Relaxed point defects in CsCuO (I4/mmm)

Each is one defect in a periodic cell, named by the atoms that it adds and removes. Nearby atoms may have rearranged, and its site needn't be the most stable one. Unless it was free, the lattice is the bulk crystal's, which may come from another functional.

One Cu vacancy (Cs16Cu15O16, charge -1), loosely relaxed in r2SCAN:
47
Lattice="9.7402 0 -6.1927 0 -9.7402 -6.1927 0 9.7402 -6.1927" pbc="T T T"
Cs 9.72 2.866 -15.6
Cs 6.824 0.005 -15.499
Cu 8.388 -8.3 -12.382
O 9.44 -6.86 -12.386
Cs 7.62 -4.766 -12.385
Cs 4.978 -2.122 -12.391
Cu 1.439 -1.346 -12.392
Cu 8.489 -1.25 -12.387
O 2.882 -0.297 -12.397
O 7.179 0.023 -12.391
Cu 8.469 1.314 -12.389
Cs 4.752 1.875 -12.384
Cs 7.807 4.876 -12.383
Cs 2.862 -0.016 -9.409
O 4.868 7.45 -9.352
O 4.866 -7.455 -9.288
Cu 3.585 -6.156 -9.304
O 2.286 -4.875 -9.286
Cs 0.002 -2.917 -9.302
Cs 6.821 0.004 -9.274
O 4.865 2.287 -9.287
Cu 3.584 3.585 -9.271
Cu 6.153 3.583 -9.342
O 2.285 4.866 -9.287
O 7.449 4.871 -9.345
Cu 3.58 6.155 -9.337
Cu 6.153 6.155 -9.338
Cu 6.154 -6.16 -9.24
O 7.45 -4.873 -9.228
Cu 3.583 -3.589 -9.235
Cu 6.157 -3.586 -9.239
O 4.87 -2.293 -9.237
Cs 9.724 2.862 -9.172
Cs 1.871 -4.99 -6.193
O 0.022 -2.559 -6.19
Cs 4.876 -1.935 -6.202
Cu 1.314 -1.27 -6.198
Cu 8.524 -1.212 -6.19
O 2.603 0.02 -6.205
O 7.199 0.032 -6.193
Cu 1.3 1.301 -6.205
Cs 4.879 1.957 -6.193
O 0.019 2.602 -6.198
Cs 1.955 4.882 -6.194
O 0.031 7.206 -6.188
Cs 0.005 -2.914 -3.076
Cs 2.866 -0.018 -2.984

One interstitial O atom (Cs16Cu16O17, charge -2), relaxed in r2SCAN:
49
Lattice="9.7402 0 -6.1927 0 -9.7402 -6.1927 0 9.7402 -6.1927" pbc="T T T"
Cs 6.77 0.001 -15.446
O 7.136 0.003 -12.458
Cs 7.815 -4.858 -12.398
Cs 4.888 -1.932 -12.401
Cu 8.457 -1.284 -12.426
Cu 8.457 1.288 -12.421
Cs 4.887 1.932 -12.395
Cs 7.816 4.858 -12.398
Cu 8.458 -8.457 -12.298
Cu 1.289 -1.289 -12.266
O 2.589 -0.005 -12.279
Cu 1.29 1.282 -12.283
Cu 8.458 8.454 -12.284
O 4.871 -7.443 -9.31
Cu 3.586 -6.155 -9.322
Cu 6.152 -6.149 -9.318
O 2.298 -4.87 -9.32
O 7.447 -4.868 -9.308
Cu 3.592 -3.589 -9.324
Cu 6.16 -3.582 -9.321
O 4.874 -2.296 -9.314
Cs 7.071 0.003 -9.332
O 4.873 2.298 -9.305
Cs 0.004 2.976 -9.256
Cu 3.592 3.592 -9.32
Cu 6.159 3.586 -9.317
O 2.298 4.874 -9.313
O 7.447 4.871 -9.315
Cu 3.585 6.159 -9.324
Cu 6.153 6.152 -9.325
O 4.871 7.446 -9.319
Cs 0.003 -2.974 -9.25
Cs 2.984 0 -9.248
O 0.003 -2.606 -6.266
O 2.61 0.002 -6.262
O 0.004 2.608 -6.27
Cs 1.936 -4.857 -6.209
Cs 4.863 -1.929 -6.21
Cu 1.289 -1.285 -6.229
Cu 1.289 1.287 -6.226
Cs 4.861 1.929 -6.203
Cs 1.935 4.859 -6.21
O 0.005 -7.16 -6.107
O 7.159 -0.002 -6.1
O 0.002 7.155 -6.089
O 0.005 0.001 -3.835
Cs 0.005 -2.674 -3.135
Cs 2.679 0.002 -3.137
Cs 0.006 2.678 -3.144

One interstitial O atom (Cs16Cu16O17, charge -1, atomic moments summing to 0.9 μB), loosely relaxed in r2SCAN:
49
Lattice="9.7402 0 -6.1927 0 -9.7402 -6.1927 0 9.7402 -6.1927" pbc="T T T"
Cs 6.807 -0.003 -15.532
Cs 9.735 -2.953 -15.426
Cs 9.734 2.965 -15.446
Cu 8.369 -1.305 -12.506
O 7.085 0.009 -12.542
Cu 8.365 1.321 -12.506
Cu 8.447 -8.453 -12.356
Cs 7.752 -4.882 -12.391
O 9.658 -2.608 -12.395
Cs 4.852 -1.97 -12.406
Cs 4.846 1.974 -12.397
O 9.67 2.605 -12.395
Cs 7.757 4.892 -12.391
Cu 8.445 8.46 -12.353
O 9.735 -7.16 -12.324
Cu 1.276 -1.285 -12.287
O 2.575 -0.004 -12.267
Cu 1.279 1.283 -12.294
O 9.729 7.162 -12.313
Cs 6.999 0.005 -9.408
O 4.906 -7.403 -9.312
Cu 3.611 -6.122 -9.308
Cu 6.179 -6.1 -9.292
O 2.315 -4.84 -9.305
O 7.48 -4.822 -9.291
Cu 3.616 -3.557 -9.308
Cu 6.189 -3.538 -9.3
O 4.895 -2.253 -9.308
O 4.885 2.251 -9.294
Cu 6.18 3.534 -9.293
Cu 3.608 3.558 -9.298
O 2.312 4.845 -9.292
O 7.477 4.813 -9.292
Cu 3.612 6.123 -9.303
Cu 6.181 6.097 -9.292
O 4.91 7.401 -9.319
Cs 2.881 -0.008 -9.187
Cs 1.914 -4.832 -6.2
Cs 4.837 -1.946 -6.21
O 2.574 0.006 -6.213
O 7.149 0.005 -6.232
Cs 4.835 1.94 -6.2
Cs 1.911 4.844 -6.199
Cu 1.193 -1.239 -5.985
Cu 1.142 1.192 -5.892
O 0.477 0.006 -4.417
Cs 0.04 -2.724 -3.118
Cs 0.03 2.755 -3.096
Cs 2.966 -0.005 -3.011

One interstitial Cs atom (Cs17Cu16O16, charge +1), loosely relaxed in r2SCAN:
49
Lattice="9.7402 0 -6.1927 0 -9.7402 -6.1927 0 9.7402 -6.1927" pbc="T T T"
Cs 6.975 0 -15.506
O 2.584 0.002 -12.46
Cs 7.747 -4.87 -12.394
Cs 4.874 -1.997 -12.395
Cs 4.876 1.998 -12.386
Cs 7.75 4.871 -12.394
O 9.739 -2.579 -12.344
Cu 8.445 -1.295 -12.338
O 7.162 0 -12.328
Cu 8.445 1.296 -12.334
O 4.892 -7.44 -9.286
Cu 6.171 -6.17 -9.29
Cu 3.608 -6.135 -9.297
O 7.444 -4.892 -9.299
O 2.302 -4.85 -9.302
Cu 3.575 -3.573 -9.311
Cu 6.139 -3.607 -9.301
Cs 0.004 -2.767 -9.315
O 4.853 -2.302 -9.303
Cs 2.779 0.003 -9.311
Cs 6.343 0.005 -9.299
O 4.853 2.302 -9.289
Cs 0.006 2.771 -9.318
Cu 3.575 3.573 -9.3
Cu 6.138 3.606 -9.292
O 2.302 4.85 -9.305
O 7.444 4.891 -9.296
Cu 3.608 6.134 -9.304
Cu 6.172 6.169 -9.301
O 4.893 7.44 -9.3
Cu 1.297 -8.447 -6.261
O 0.006 -7.16 -6.287
Cu 8.454 -1.288 -6.265
O 7.167 0.004 -6.278
Cu 8.455 1.294 -6.273
O 0.005 7.165 -6.277
Cu 1.296 8.451 -6.254
Cs 2.003 -4.871 -6.203
Cs 4.874 -1.995 -6.202
Cs 4.872 1.996 -6.196
O 0.001 2.578 -6.155
Cs 2.001 4.87 -6.205
Cu 1.294 -1.296 -6.145
O 2.578 -0.002 -6.134
Cu 1.295 1.294 -6.143
Cs 0.006 -3.383 -3.113
Cs 0.01 0.003 -3.146
Cs 3.404 0.002 -3.103
Cs 0.006 3.385 -3.116

One interstitial Cu atom (Cs16Cu17O16, charge +1), loosely relaxed in r2SCAN:
49
Lattice="9.7402 0 -6.1927 0 -9.7402 -6.1927 0 9.7402 -6.1927" pbc="T T T"
Cs 6.827 -0.028 -15.508
Cu 8.282 3.412 -13.932
O 9.438 2.657 -12.689
Cu 8.241 1.257 -12.523
Cs 4.84 -2.052 -12.357
O 7.06 -0.108 -12.354
O 2.6 -0.034 -12.382
Cs 4.838 1.959 -12.362
Cu 1.282 -1.291 -12.339
Cu 8.417 -1.322 -12.316
O 9.689 7.21 -12.289
Cs 7.828 -4.902 -12.22
Cs 7.442 5.39 -11.909
Cs 0.511 2.575 -9.773
Cs 9.711 2.962 -9.458
Cu 3.548 -6.189 -9.361
O 2.318 -4.839 -9.415
O 2.339 4.827 -9.383
O 4.764 -7.546 -9.322
Cu 3.702 -3.658 -9.291
Cs 3.13 -0.12 -9.336
Cs 6.926 -0.047 -9.282
O 4.968 2.293 -9.281
Cu 3.691 3.595 -9.328
Cu 3.583 6.156 -9.334
O 4.842 7.472 -9.299
Cu 6.129 -6.366 -9.155
Cs 0.066 -2.827 -9.178
O 5.065 -2.45 -9.151
Cu 6.254 -3.813 -9.055
Cu 6.214 3.615 -9.124
Cu 6.127 6.201 -9.066
O 7.531 -5.173 -8.989
O 7.46 4.948 -8.975
O 0.078 -7.152 -6.515
Cu 1.331 -8.485 -6.419
Cu 8.482 1.347 -6.362
Cu 1.057 1.378 -6.432
Cs 2.044 -4.804 -6.31
O 2.419 0.187 -6.342
Cs 1.855 4.893 -6.268
Cs 4.752 -1.74 -6.157
Cu 1.208 -1.173 -6.197
Cu 8.459 -1.176 -6.155
O 7.159 0.103 -6.201
Cs 4.823 2.057 -6.198
O 0.024 -2.554 -6.068
Cs 2.817 -0.023 -3.128
Cs 0.016 -3.015 -3.02

O in place of one Cs atom (Cs15Cu16O17, charge -1, atomic moments summing to 1.8 μB), loosely relaxed in r2SCAN:
48
Lattice="9.7402 0 -6.1927 0 -9.7402 -6.1927 0 9.7402 -6.1927" pbc="T T T"
Cs 6.836 0.003 -15.544
O 6.989 0.161 -12.454
Cs 4.596 2.26 -12.484
O 9.568 -7.331 -12.373
O 9.557 -2.423 -12.366
Cs 4.84 -1.902 -12.445
Cu 8.29 -1.13 -12.423
O 2.491 -0.067 -12.445
Cu 8.319 1.407 -12.417
O 9.654 2.645 -12.386
O 9.653 7.087 -12.382
Cs 8.002 -4.877 -12.348
Cs 7.596 4.865 -12.308
O 4.261 4.863 -10.88
O 2.302 -4.87 -9.471
Cu 3.656 3.638 -9.522
Cu 3.654 6.093 -9.529
O 4.871 -7.458 -9.406
Cu 3.59 -6.15 -9.44
Cu 6.16 -6.16 -9.358
Cu 3.595 -3.596 -9.444
Cu 6.161 -3.582 -9.355
O 4.872 -2.286 -9.414
Cs 2.92 -0.022 -9.351
Cs 6.835 -0.013 -9.352
O 4.902 2.302 -9.357
Cs 0.028 2.946 -9.37
O 4.901 7.429 -9.361
O 7.452 -4.872 -9.276
Cs 0.068 -2.95 -9.192
Cu 6.231 3.559 -9.202
Cu 6.231 6.172 -9.204
O 2.322 4.866 -9.09
O 7.506 4.866 -9.138
Cs 4.596 -2.271 -6.297
O 6.99 -0.166 -6.263
O 2.484 0.048 -6.251
Cu 1.152 -8.565 -6.21
Cu 8.32 -1.414 -6.224
Cu 1.145 -1.194 -6.2
Cu 8.293 1.124 -6.234
Cu 1.189 1.341 -6.229
Cs 4.839 1.89 -6.246
Cs 1.849 4.865 -6.219
Cu 1.193 8.385 -6.23
Cs 0.026 -2.957 -3.175
Cs 2.921 0.011 -3.159
Cs 0.068 2.939 -3.002

O in place of one Cs atom (Cs15Cu16O17, charge -3), relaxed in r2SCAN:
48
Lattice="9.7402 0 -6.1927 0 -9.7402 -6.1927 0 9.7402 -6.1927" pbc="T T T"
Cs 6.924 -0.085 -15.404
Cs 7.919 -4.924 -12.405
O 9.272 -2.425 -12.432
Cs 4.927 -1.818 -12.394
Cu 8.212 -1.021 -12.384
O 2.505 -0.266 -12.431
Cu 1.278 1.066 -12.404
Cu 8.33 1.479 -12.378
O 9.727 2.652 -12.401
Cs 7.623 4.811 -12.393
O 6.955 0.308 -12.35
O 9.619 6.97 -12.274
Cu 8.398 8.323 -12.325
Cu 3.764 -6.331 -9.477
O 2.46 -5.072 -9.465
O 5.062 -7.601 -9.449
Cu 6.314 -6.273 -9.375
Cu 3.736 -3.752 -9.423
Cu 6.29 -3.687 -9.357
O 4.982 -2.41 -9.381
O 7.595 -4.965 -9.33
Cs 3.022 -0.111 -9.31
Cs 6.925 -0.089 -9.328
Cs 0.109 2.822 -9.277
O 7.575 4.749 -9.276
Cu 6.287 3.448 -9.22
O 2.438 4.665 -9.166
Cu 3.728 5.971 -9.194
Cu 6.28 6.039 -9.246
O 4.973 7.316 -9.219
O 5.03 2.128 -9.125
Cu 3.736 3.401 -9.125
Cs 0.314 -3.11 -8.913
O 0.087 -7.29 -6.203
Cs 2.894 -5.64 -6.208
O 2.193 -3.116 -6.179
Cs 4.658 -2.103 -6.206
Cu 1.211 -1.41 -6.23
O 7.18 -0.06 -6.178
O 2.506 0.018 -6.219
Cu 8.493 1.197 -6.19
Cu 1.207 1.264 -6.21
Cs 4.881 1.786 -6.195
Cs 1.939 4.817 -6.213
Cu 1.186 8.23 -6.164
Cs 0.349 -3.1 -3.568
Cs 3.031 -0.115 -3.108
Cs 0.112 2.824 -3.136

O in place of one Cs atom (Cs15Cu16O17, charge -2, atomic moments summing to 0.9 μB), relaxed in r2SCAN:
48
Lattice="9.7402 0 -6.1927 0 -9.7402 -6.1927 0 9.7402 -6.1927" pbc="T T T"
Cs 6.802 -0.018 -15.424
Cs 4.916 -1.824 -12.455
Cu 8.637 -1.474 -12.459
Cs 7.832 -4.969 -12.442
O 2.476 -0.241 -12.41
O 7.338 -0.206 -12.415
Cu 1.247 1.091 -12.411
Cu 8.567 1.122 -12.409
Cs 7.645 4.606 -12.435
O 9.633 6.933 -12.427
Cu 8.393 8.273 -12.407
O 4.896 -7.493 -9.503
Cu 3.556 6.165 -9.467
Cu 3.628 -6.199 -9.398
Cu 6.187 -6.221 -9.42
O 7.5 -4.956 -9.357
Cu 6.208 -3.661 -9.379
Cu 3.635 -3.638 -9.357
O 4.933 -2.355 -9.396
Cs 6.886 -0.06 -9.403
Cs 3.033 -0.008 -9.41
O 7.572 4.78 -9.356
O 2.327 -4.911 -9.317
Cs 0.059 -2.954 -9.304
Cs 0.073 2.845 -9.319
Cu 6.283 3.489 -9.284
Cu 6.246 6.047 -9.282
O 5.009 2.206 -9.189
Cu 3.724 3.501 -9.2
O 2.373 4.702 -9.208
O 5.009 7.357 -9.219
O 2.655 -0.104 -6.367
O 0.105 -2.818 -6.31
Cu 1.353 1.139 -6.286
O 0.003 -7.307 -6.215
Cs 4.887 -2.117 -6.191
O 7.153 -0.132 -6.202
Cu 8.45 1.143 -6.219
Cs 4.894 1.794 -6.244
O 0.074 2.456 -6.215
Cs 1.997 4.776 -6.245
Cu 1.184 8.234 -6.229
Cs 2.182 -5.072 -6.147
Cu 1.517 -1.579 -6.041
O 2.534 -2.551 -4.64
Cs 0.091 -3.013 -3.191
Cs 2.958 -0.102 -3.13
Cs 0.095 2.837 -3.118

O in place of one Cu atom (Cs16Cu15O17, charge -1), loosely relaxed in r2SCAN:
48
Lattice="9.7402 0 -6.1927 0 -9.7402 -6.1927 0 9.7402 -6.1927" pbc="T T T"
Cs 9.705 -2.95 -15.509
Cs 6.786 0.033 -15.41
Cu 8.421 -8.333 -12.386
O 9.525 -6.87 -12.39
Cs 7.672 -4.792 -12.383
O 9.719 -2.566 -12.379
Cs 5.047 -2.197 -12.386
Cu 8.455 -1.256 -12.384
O 2.894 -0.588 -12.387
O 7.15 0.017 -12.39
Cu 8.445 1.299 -12.396
Cs 4.154 1.901 -12.384
Cs 7.719 4.754 -12.384
O 9.649 7.125 -12.38
Cs 2.849 -0.09 -9.408
Cs 6.788 0.033 -9.361
Cs 0.116 2.818 -9.446
Cu 6.184 6.101 -9.354
O 4.922 7.419 -9.38
O 4.826 -7.485 -9.303
Cu 3.578 -6.159 -9.343
Cu 6.138 -6.211 -9.285
O 2.299 -4.852 -9.329
O 7.459 -4.948 -9.278
Cu 3.619 -3.594 -9.267
Cs 9.705 -2.949 -9.254
O 4.824 2.255 -9.266
Cu 6.137 3.528 -9.289
O 7.458 4.792 -9.29
Cu 3.615 6.146 -9.311
Cu 6.187 -3.637 -9.221
O 4.924 -2.319 -9.204
Cu 3.576 3.582 -9.236
O 2.296 4.888 -9.249
O 1.2 -7.391 -6.197
Cs 2.01 -4.68 -6.194
Cs 4.934 -1.909 -6.198
Cu 1.274 -1.275 -6.186
Cu 8.477 -1.236 -6.191
O 2.585 -0.012 -6.19
O 7.209 0.073 -6.195
Cu 1.284 1.273 -6.196
Cs 4.824 1.941 -6.187
O 0.009 2.577 -6.202
Cs 1.937 4.852 -6.193
Cu 1.369 8.252 -6.191
Cs 2.849 -0.09 -2.973
Cs 0.119 2.815 -2.947

O in place of one Cu atom (Cs16Cu15O17, charge -3), relaxed in r2SCAN:
48
Lattice="9.7402 0 -6.1927 0 -9.7402 -6.1927 0 9.7402 -6.1927" pbc="T T T"
Cs 6.854 0.055 -15.511
O 9.215 -6.938 -12.604
O 2.83 -0.535 -12.575
Cs 7.6 -4.807 -12.447
O 9.701 -2.608 -12.382
Cs 4.957 -2.165 -12.44
Cu 8.437 -1.297 -12.387
O 7.129 -0.027 -12.392
Cu 8.415 1.262 -12.406
O 9.708 2.546 -12.419
Cs 7.743 4.787 -12.42
O 9.656 7.085 -12.391
Cs 4.565 1.83 -12.326
O 2.543 2.559 -10.614
Cs 2.784 0.082 -9.558
Cs 0.07 2.784 -9.566
O 4.845 -7.475 -9.362
Cu 3.602 3.619 -9.351
O 7.555 4.97 -9.394
Cu 6.269 6.261 -9.422
O 4.994 7.562 -9.405
Cu 3.561 -6.183 -9.349
Cu 6.129 -6.176 -9.319
O 2.262 -4.907 -9.347
O 7.428 -4.892 -9.285
Cu 3.562 -3.624 -9.304
Cu 6.135 -3.611 -9.265
Cs 0.054 -2.898 -9.311
O 4.846 -2.325 -9.279
Cs 6.75 0.012 -9.312
Cu 6.232 3.689 -9.286
Cu 3.706 6.248 -9.291
O 5.062 2.338 -9.162
Cs 9.694 2.852 -9.235
O 2.343 5.095 -9.152
Cu 8.241 1.329 -6.311
Cs 4.808 1.925 -6.291
Cs 1.948 4.803 -6.29
Cu 1.347 8.242 -6.28
Cs 4.782 -2.008 -6.233
Cu 1.251 -1.322 -6.201
Cu 8.409 -1.333 -6.214
O 7.077 -0.097 -6.219
O 2.544 -0.039 -6.216
Cu 1.246 1.244 -6.226
Cs 1.821 -5.159 -6.134
Cs 0.014 -2.968 -3.104
Cs 2.87 -0.057 -3.021

O in place of one Cu atom (Cs16Cu15O17, charge -2, atomic moments summing to 0.9 μB), loosely relaxed in r2SCAN:
48
Lattice="9.7402 0 -6.1927 0 -9.7402 -6.1927 0 9.7402 -6.1927" pbc="T T T"
Cs 9.722 2.775 -15.734
Cs 6.843 0.058 -15.496
O 9.242 -6.93 -12.578
O 2.825 -0.503 -12.574
Cs 7.735 4.789 -12.452
Cs 7.599 -4.781 -12.417
O 9.718 -2.596 -12.37
Cs 4.972 -2.15 -12.417
Cu 8.455 -1.283 -12.36
O 7.146 -0.016 -12.378
Cu 8.429 1.277 -12.413
Cs 4.633 1.801 -12.402
O 9.723 2.559 -12.435
O 9.665 7.096 -12.399
O 2.567 2.578 -10.61
Cs 2.775 -0.011 -9.536
Cu 3.565 3.572 -9.408
O 7.529 4.954 -9.408
Cu 6.243 6.241 -9.441
O 4.961 7.531 -9.412
O 4.845 -7.473 -9.345
Cu 3.566 -6.178 -9.332
Cu 6.129 -6.175 -9.31
O 2.267 -4.901 -9.335
O 7.428 -4.891 -9.288
Cu 3.566 -3.617 -9.303
Cu 6.134 -3.609 -9.267
Cs 0.059 -2.903 -9.297
O 4.85 -2.318 -9.288
Cs 6.75 0.003 -9.313
Cu 6.219 3.685 -9.289
Cu 3.688 6.224 -9.29
Cs 9.711 2.847 -9.249
O 4.998 2.375 -9.144
O 2.373 5.01 -9.143
Cs 4.791 -2.014 -6.263
Cu 8.266 1.335 -6.296
Cu 1.346 8.266 -6.291
Cs 1.795 -5.107 -6.207
Cu 1.273 -1.315 -6.207
Cu 8.417 -1.325 -6.22
O 7.092 -0.083 -6.215
O 2.56 -0.026 -6.229
Cu 1.26 1.256 -6.238
Cs 4.817 1.911 -6.218
Cs 1.92 4.812 -6.221
Cs 0.005 -2.987 -3.113
Cs 2.859 -0.036 -3.049

Cs in place of one O atom (Cs17Cu16O15, charge +1), loosely relaxed in r2SCAN:
48
Lattice="9.7402 0 -6.1927 0 -9.7402 -6.1927 0 9.7402 -6.1927" pbc="T T T"
Cs 7.242 0.015 -15.716
Cs 4.558 -0.071 -13.435
O 9.638 2.597 -12.468
O 9.64 -2.575 -12.429
Cu 8.347 -1.287 -12.368
Cu 1.214 -1.128 -12.37
Cu 1.226 1.131 -12.385
Cu 8.358 1.302 -12.384
Cs 7.93 -5 -12.346
O 7.081 0.016 -12.277
Cs 7.891 5.019 -12.344
Cs 4.908 -3.125 -12.076
Cs 4.926 2.984 -12.073
Cs 0.055 -2.888 -9.322
Cs 9.632 -2.949 -9.283
Cs 3.037 -0.004 -9.35
Cs 6.758 -0.007 -9.294
Cs 0.06 2.897 -9.345
Cs 9.619 2.965 -9.307
O 4.814 -7.601 -9.166
Cu 3.533 -6.298 -9.213
Cu 6.114 -6.31 -9.218
O 2.258 -4.991 -9.227
O 7.417 -5.031 -9.224
O 2.256 4.985 -9.22
O 7.418 5.018 -9.214
Cu 3.535 6.288 -9.239
Cu 6.121 6.3 -9.244
O 4.819 7.586 -9.236
Cu 3.56 -3.725 -9.121
Cu 6.14 -3.742 -9.097
O 4.859 -2.439 -9.121
O 4.853 2.431 -9.097
Cu 3.556 3.717 -9.113
Cu 6.131 3.737 -9.084
O 2.46 0.012 -6.48
Cu 1.166 -1.276 -6.396
Cu 1.167 1.3 -6.426
O 0.031 -7.162 -6.276
Cu 8.464 -1.284 -6.3
O 7.169 0.008 -6.304
Cu 8.471 1.293 -6.326
Cs 1.836 -4.789 -6.152
Cs 1.786 4.792 -6.155
O 0.014 7.165 -6.235
Cs 4.827 -1.894 -6.142
Cs 4.832 1.91 -6.127
Cs 2.283 0.032 -3.538

Cu in place of one O atom (Cs16Cu17O15, charge +1), loosely relaxed in r2SCAN:
48
Lattice="9.7402 0 -6.1927 0 -9.7402 -6.1927 0 9.7402 -6.1927" pbc="T T T"
Cs 6.885 0 -15.464
Cu 2.933 -0.014 -12.62
O 9.594 -7.177 -12.368
Cs 7.802 -4.89 -12.384
Cs 5.148 -2.183 -12.38
Cu 8.48 -1.278 -12.359
O 7.17 0 -12.358
Cu 8.48 1.277 -12.362
Cs 5.141 2.177 -12.374
Cs 7.802 4.888 -12.382
O 9.584 7.168 -12.353
O 4.898 -7.46 -9.266
Cu 3.609 -6.167 -9.267
Cu 6.183 -6.162 -9.292
O 2.31 -4.885 -9.285
O 7.483 -4.882 -9.29
Cu 3.609 -3.603 -9.319
Cu 6.185 -3.603 -9.298
Cs 0.018 -2.911 -9.26
O 4.898 -2.307 -9.336
Cs 6.873 0.002 -9.287
O 4.898 2.307 -9.327
Cs 0.022 2.911 -9.266
Cu 3.611 3.604 -9.316
Cu 6.184 3.604 -9.293
O 2.313 4.885 -9.281
O 7.481 4.884 -9.287
Cu 3.611 6.168 -9.268
Cu 6.182 6.165 -9.295
O 4.898 7.464 -9.274
Cs 3.002 0.002 -9.195
O 2.582 0.004 -6.297
Cu 1.03 -8.559 -6.229
Cs 1.952 -4.922 -6.188
O 0.015 -2.583 -6.177
Cs 4.842 -2.06 -6.227
Cu 1.295 -1.289 -6.237
Cu 8.306 -1.276 -6.154
O 7.01 -0.001 -6.171
Cu 1.294 1.294 -6.233
Cu 8.316 1.265 -6.164
Cs 4.843 2.061 -6.222
O 0.012 2.585 -6.185
Cs 1.948 4.923 -6.19
Cu 1.018 8.552 -6.219
Cs 3.023 0.001 -3.416
Cs 0.021 -2.897 -3.115
Cs 0.019 2.899 -3.127

Cu in place of one O atom (Cs16Cu17O15, charge -1), relaxed in r2SCAN:
48
Lattice="9.7402 0 -6.1927 0 -9.7402 -6.1927 0 9.7402 -6.1927" pbc="T T T"
Cs 7.087 -0.001 -15.637
Cu 2.543 -0.001 -12.562
Cs 5.159 -2.067 -12.492
O 7.284 0.003 -12.483
Cs 5.152 2.061 -12.485
O 9.431 -7.111 -12.397
Cs 7.715 -4.859 -12.355
Cu 8.556 -1.302 -12.395
Cu 8.561 1.303 -12.397
Cs 7.728 4.874 -12.353
O 9.43 7.107 -12.389
Cu 0.66 -1.13 -11.8
Cu 0.658 1.127 -11.801
O 5.031 -7.43 -9.377
O 4.907 -2.324 -9.39
Cs 6.82 -0.001 -9.4
O 4.906 2.323 -9.381
O 5.034 7.43 -9.387
Cu 3.701 -6.178 -9.324
Cu 6.284 -6.115 -9.33
O 2.362 -4.938 -9.278
O 7.562 -4.813 -9.257
Cu 3.646 -3.641 -9.34
Cu 6.233 -3.569 -9.295
Cu 3.645 3.64 -9.342
Cu 6.233 3.568 -9.294
O 7.562 4.811 -9.259
O 2.363 4.939 -9.281
Cu 6.285 6.113 -9.33
Cu 3.704 6.177 -9.328
Cs 0.058 -3 -9.174
Cs 3.025 0 -9.208
Cs 0.061 2.999 -9.18
O 6.865 -0.001 -6.411
Cs 4.803 -2.097 -6.299
Cu 8.131 -1.332 -6.336
O 2.602 -0.005 -6.256
Cu 8.131 1.329 -6.337
Cs 4.798 2.097 -6.29
Cs 1.916 -5.09 -6.173
Cu 1.338 -1.316 -6.191
Cu 1.343 1.311 -6.193
Cs 1.911 5.09 -6.174
O 0.073 -2.629 -6.129
O 0.08 2.628 -6.139
Cs 3.241 0.001 -3.389
Cs 0.095 -2.775 -3.005
Cs 0.098 2.774 -3.017
